Relaxed structures: Na2ZrCl6

Sheets with different numbers of (0001) layers were taken from layered Na2ZrCl6, stacked as in the bulk. Indices refer to the conventional cell of the ordered crystal (R-3). Each sheet stands free in vacuum, and its atoms and in-plane lattice relaxed.

Na2ZrCl6 (R-3), relaxed in rVV10:
{"group": "R-3", "cell": {"a": 6.838, "c": 17.053}, "sites": [["Cl", "18f", 0.0178, 0.3091, 0.0837], ["Na", "6c", 0, 0, 0.3231], ["Zr", "3a", 0, 0, 0]]}

Na2ZrCl6 (R-3), relaxed in r2SCAN+D3(BJ)-ATM:
{"group": "R-3", "cell": {"a": 6.811, "c": 17.368}, "sites": [["Cl", "18f", 0.0136, 0.3058, 0.0814], ["Na", "6c", 0, 0, 0.3259], ["Zr", "3a", 0, 0, 0]]}

A sheet of Na2ZrCl6 (R-3), 1 layer, relaxed in r2SCAN+D3(BJ):
9
Lattice="6.8085 0 0 -3.4042 5.8963 0 0 0 15.8553" pbc="T T F"
Cl 2.036 0 6.508
Cl -1.018 1.763 6.508
Cl 2.386 4.133 6.508
Zr 0 0 7.928
Na 3.404 1.965 7.928
Na 0 3.931 7.928
Cl 4.772 0 9.347
Cl 1.018 1.763 9.347
Cl -2.386 4.133 9.347

A sheet of Na2ZrCl6 (R-3), 1 layer, relaxed in rVV10:
9
Lattice="6.8426 0 0 -3.4213 5.9259 0 0 0 15.8553" pbc="T T F"
Cl 2.053 0 6.494
Cl -1.026 1.778 6.494
Cl 2.395 4.148 6.494
Zr 0 0 7.928
Na 3.421 1.975 7.928
Na 0 3.951 7.928
Cl 4.79 0 9.361
Cl 1.026 1.778 9.361
Cl -2.395 4.148 9.361

A sheet of Na2ZrCl6 (R-3), 1 layer, relaxed in r2SCAN+D3(BJ)-ATM:
9
Lattice="6.8123 0 0 -3.4061 5.8996 0 0 0 15.8553" pbc="T T F"
Cl 2.037 0 6.51
Cl -1.018 1.764 6.51
Cl 2.388 4.136 6.51
Zr 0 0 7.928
Na 3.406 1.967 7.928
Na 0 3.933 7.928
Cl 4.775 0 9.346
Cl 1.018 1.764 9.346
Cl -2.388 4.136 9.346

A sheet of Na2ZrCl6 (R-3), 2 layers, relaxed in r2SCAN+D3(BJ):
18
Lattice="6.8037 0 0 -3.4019 5.8922 0 0 0 21.5394" pbc="T T F"
Cl 2.041 0.065 6.473
Cl 5.727 1.735 6.473
Cl 2.438 4.092 6.473
Na 0 3.928 7.797
Zr 0 0 7.88
Na 3.402 1.964 8.018
Cl 0.953 1.795 9.305
Cl -2.324 4.169 9.305
Cl 1.371 5.82 9.305
Cl 2.449 0.169 12.235
Cl 5.433 2.036 12.235
Cl 2.324 3.687 12.235
Na 0 0 13.522
Zr 3.402 1.964 13.659
Na 0 3.928 13.742
Cl 4.479 0.229 15.067
Cl 1.361 1.899 15.067
Cl 4.366 3.764 15.067

A sheet of Na2ZrCl6 (R-3), 2 layers, relaxed in rVV10:
18
Lattice="6.8386 0 0 -3.4193 5.9224 0 0 0 21.5394" pbc="T T F"
Cl 2.056 0.072 6.48
Cl 5.748 1.745 6.48
Cl 2.454 4.106 6.48
Na 0 3.948 7.799
Zr 0 0 7.904
Na 3.419 1.974 8.045
Cl 0.956 1.814 9.342
Cl -2.326 4.188 9.342
Cl 1.37 5.843 9.342
Cl 2.463 0.16 12.197
Cl 5.468 2.053 12.197
Cl 2.326 3.709 12.197
Na 0 0 13.494
Zr 3.419 1.974 13.635
Na 0 3.948 13.741
Cl 4.51 0.23 15.06
Cl 1.363 1.902 15.06
Cl 4.385 3.791 15.06

A sheet of Na2ZrCl6 (R-3), 2 layers, relaxed in r2SCAN+D3(BJ)-ATM:
18
Lattice="6.8135 0 0 -3.4067 5.9006 0 0 0 21.5394" pbc="T T F"
Cl 2.041 0.052 6.455
Cl 5.748 1.741 6.455
Cl 2.431 4.107 6.455
Na 0 3.934 7.797
Zr 0 0 7.864
Na 3.407 1.967 7.974
Cl 0.966 1.791 9.286
Cl -2.339 4.169 9.286
Cl 1.373 5.842 9.286
Cl 2.441 0.176 12.253
Cl 5.44 2.026 12.253
Cl 2.339 3.699 12.253
Na 0 0 13.566
Zr 3.407 1.967 13.675
Na 0 3.934 13.742
Cl 4.472 0.226 15.084
Cl 1.366 1.915 15.084
Cl 4.382 3.76 15.084

A sheet of Na2ZrCl6 (R-3), 3 layers, relaxed in r2SCAN+D3(BJ):
27
Lattice="6.8048 0 0 -3.4024 5.8932 0 0 0 27.2235" pbc="T T F"
Cl 2.042 0.072 6.47
Cl 5.722 1.732 6.47
Cl 2.444 4.089 6.47
Na 0 3.929 7.787
Zr 0 0 7.874
Na 3.402 1.964 8.029
Cl 0.947 1.797 9.3
Cl -2.32 4.174 9.3
Cl 1.372 5.815 9.3
Cl 2.472 0.15 12.201
Cl 5.439 2.066 12.201
Cl 2.296 3.678 12.201
Na 0 0 13.449
Zr 3.402 1.964 13.612
Na 0 3.929 13.775
Cl 4.508 0.251 15.022
Cl 1.366 1.863 15.022
Cl 4.333 3.779 15.022
Cl -0.947 2.132 17.923
Cl 2.03 4.007 17.923
Cl -1.083 5.648 17.923
Na 3.402 1.964 19.194
Zr 0 3.929 19.349
Na 0 0 19.436
Cl 1.083 2.196 20.754
Cl -2.042 3.857 20.754
Cl 0.959 5.733 20.754

A sheet of Na2ZrCl6 (R-3), 3 layers, relaxed in rVV10:
27
Lattice="6.8382 0 0 -3.4191 5.9221 0 0 0 27.2235" pbc="T T F"
Cl 2.057 0.076 6.477
Cl 5.744 1.743 6.477
Cl 2.457 4.103 6.477
Na 0 3.948 7.792
Zr 0 0 7.901
Na 3.419 1.974 8.051
Cl 0.953 1.815 9.34
Cl -2.324 4.19 9.34
Cl 1.371 5.84 9.34
Cl 2.486 0.143 12.184
Cl 5.472 2.081 12.184
Cl 2.3 3.698 12.184
Na 0 0 13.435
Zr 3.419 1.974 13.612
Na 0 3.948 13.788
Cl 4.539 0.25 15.04
Cl 1.366 1.867 15.04
Cl 4.353 3.806 15.04
Cl -0.953 2.134 17.884
Cl 2.048 4.03 17.884
Cl -1.095 5.68 17.884
Na 3.419 1.974 19.172
Zr 0 3.948 19.323
Na 0 0 19.432
Cl 1.094 2.205 20.746
Cl -2.057 3.872 20.746
Cl 0.963 5.767 20.746

A sheet of Na2ZrCl6 (R-3), 3 layers, relaxed in r2SCAN+D3(BJ)-ATM:
27
Lattice="6.8174 0 0 -3.4087 5.904 0 0 0 27.2235" pbc="T T F"
Cl 2.043 0.055 6.446
Cl 5.748 1.742 6.446
Cl 2.435 4.107 6.446
Na 0 3.936 7.786
Zr 0 0 7.851
Na 3.409 1.968 7.973
Cl 0.963 1.791 9.274
Cl -2.339 4.175 9.274
Cl 1.376 5.842 9.274
Cl 2.473 0.155 12.202
Cl 5.447 2.064 12.202
Cl 2.306 3.685 12.202
Na 0 0 13.458
Zr 3.409 1.968 13.612
Na 0 3.936 13.766
Cl 4.511 0.251 15.022
Cl 1.371 1.872 15.022
Cl 4.345 3.781 15.022
Cl -0.963 2.145 17.949
Cl 2.033 3.998 17.949
Cl -1.07 5.665 17.949
Na 3.409 1.968 19.25
Na 0 0 19.437
Zr 0 3.936 19.372
Cl 1.069 2.194 20.777
Cl -2.043 3.881 20.777
Cl 0.974 5.733 20.777

A sheet of Na2ZrCl6 (R-3), 4 layers, relaxed in r2SCAN+D3(BJ):
36
Lattice="6.8059 0 0 -3.4029 5.8941 0 0 0 32.9075" pbc="T T F"
Cl 2.042 0.072 6.471
Cl 5.723 1.733 6.471
Cl 2.444 4.09 6.471
Na 0 3.929 7.789
Zr 0 0 7.875
Na 3.403 1.965 8.03
Cl 0.947 1.797 9.3
Cl -2.32 4.175 9.3
Cl 1.373 5.816 9.3
Cl 2.471 0.15 12.197
Cl 5.441 2.065 12.197
Cl 2.297 3.679 12.197
Na 0 0 13.447
Zr 3.403 1.965 13.605
Na 0 3.929 13.77
Cl 4.508 0.251 15.016
Cl 1.367 1.865 15.016
Cl 4.334 3.778 15.016
Cl -0.931 2.116 17.892
Cl 2.036 4.029 17.892
Cl -1.105 5.643 17.892
Na 3.403 1.965 19.137
Zr 0 3.929 19.303
Na 0 0 19.46
Cl 1.106 2.215 20.711
Cl -2.038 3.829 20.711
Cl 0.932 5.744 20.711
Cl 2.03 0.078 23.607
Cl 5.723 1.719 23.607
Cl 2.456 4.097 23.607
Na 0 3.929 24.877
Zr 0 0 25.033
Na 3.403 1.965 25.119
Cl 0.959 1.804 26.437
Cl -2.32 4.161 26.437
Cl 1.361 5.822 26.437

A sheet of Na2ZrCl6 (R-3), 4 layers, relaxed in rVV10:
36
Lattice="6.8384 0 0 -3.4192 5.9223 0 0 0 32.9075" pbc="T T F"
Cl 2.057 0.076 6.478
Cl 5.744 1.743 6.478
Cl 2.456 4.103 6.478
Na 0 3.948 7.793
Zr 0 0 7.901
Na 3.419 1.974 8.052
Cl 0.953 1.814 9.34
Cl -2.324 4.19 9.34
Cl 1.371 5.84 9.34
Cl 2.485 0.142 12.182
Cl 5.473 2.081 12.182
Cl 2.3 3.699 12.182
Na 0 0 13.435
Zr 3.419 1.974 13.609
Na 0 3.948 13.786
Cl 4.537 0.25 15.037
Cl 1.367 1.868 15.037
Cl 4.353 3.804 15.037
Cl -0.934 2.118 17.87
Cl 2.052 4.054 17.87
Cl -1.118 5.672 17.87
Na 3.419 1.974 19.121
Zr 0 3.948 19.299
Na 0 0 19.472
Cl 1.119 2.223 20.726
Cl -2.053 3.841 20.726
Cl 0.934 5.78 20.726
Cl 2.048 0.082 23.567
Cl 5.743 1.732 23.567
Cl 2.466 4.108 23.567
Na 0 3.948 24.855
Zr 0 0 25.006
Na 3.419 1.974 25.115
Cl 0.963 1.819 26.429
Cl -2.325 4.179 26.429
Cl 1.362 5.846 26.429

A sheet of Na2ZrCl6 (R-3), 4 layers, relaxed in r2SCAN+D3(BJ)-ATM:
36
Lattice="6.8204 0 0 -3.4102 5.9067 0 0 0 32.9075" pbc="T T F"
Cl 2.044 0.056 6.446
Cl 5.751 1.742 6.446
Cl 2.437 4.109 6.446
Zr 0 0 7.85
Na 0 3.938 7.785
Na 3.41 1.969 7.974
Cl 0.962 1.792 9.273
Cl -2.34 4.177 9.273
Cl 1.377 5.844 9.273
Cl 2.472 0.155 12.19
Cl 5.45 2.064 12.19
Cl 2.308 3.688 12.19
Na 0 0 13.45
Zr 3.41 1.969 13.596
Na 0 3.938 13.754
Cl 4.511 0.252 15.007
Cl 1.373 1.874 15.007
Cl 4.347 3.781 15.007
Cl -0.937 2.126 17.9
Cl 2.037 4.032 17.9
Cl -1.1 5.655 17.9
Na 3.41 1.969 19.153
Zr 0 3.938 19.311
Na 0 0 19.457
Cl 1.102 2.219 20.717
Cl -2.04 3.843 20.717
Cl 0.938 5.752 20.717
Cl 2.033 0.062 23.635
Cl 5.75 1.729 23.635
Cl 2.448 4.115 23.635
Na 0 3.938 24.934
Zr 0 0 25.058
Na 3.41 1.969 25.122
Cl 0.974 1.798 26.462
Cl -2.34 4.165 26.462
Cl 1.367 5.851 26.462
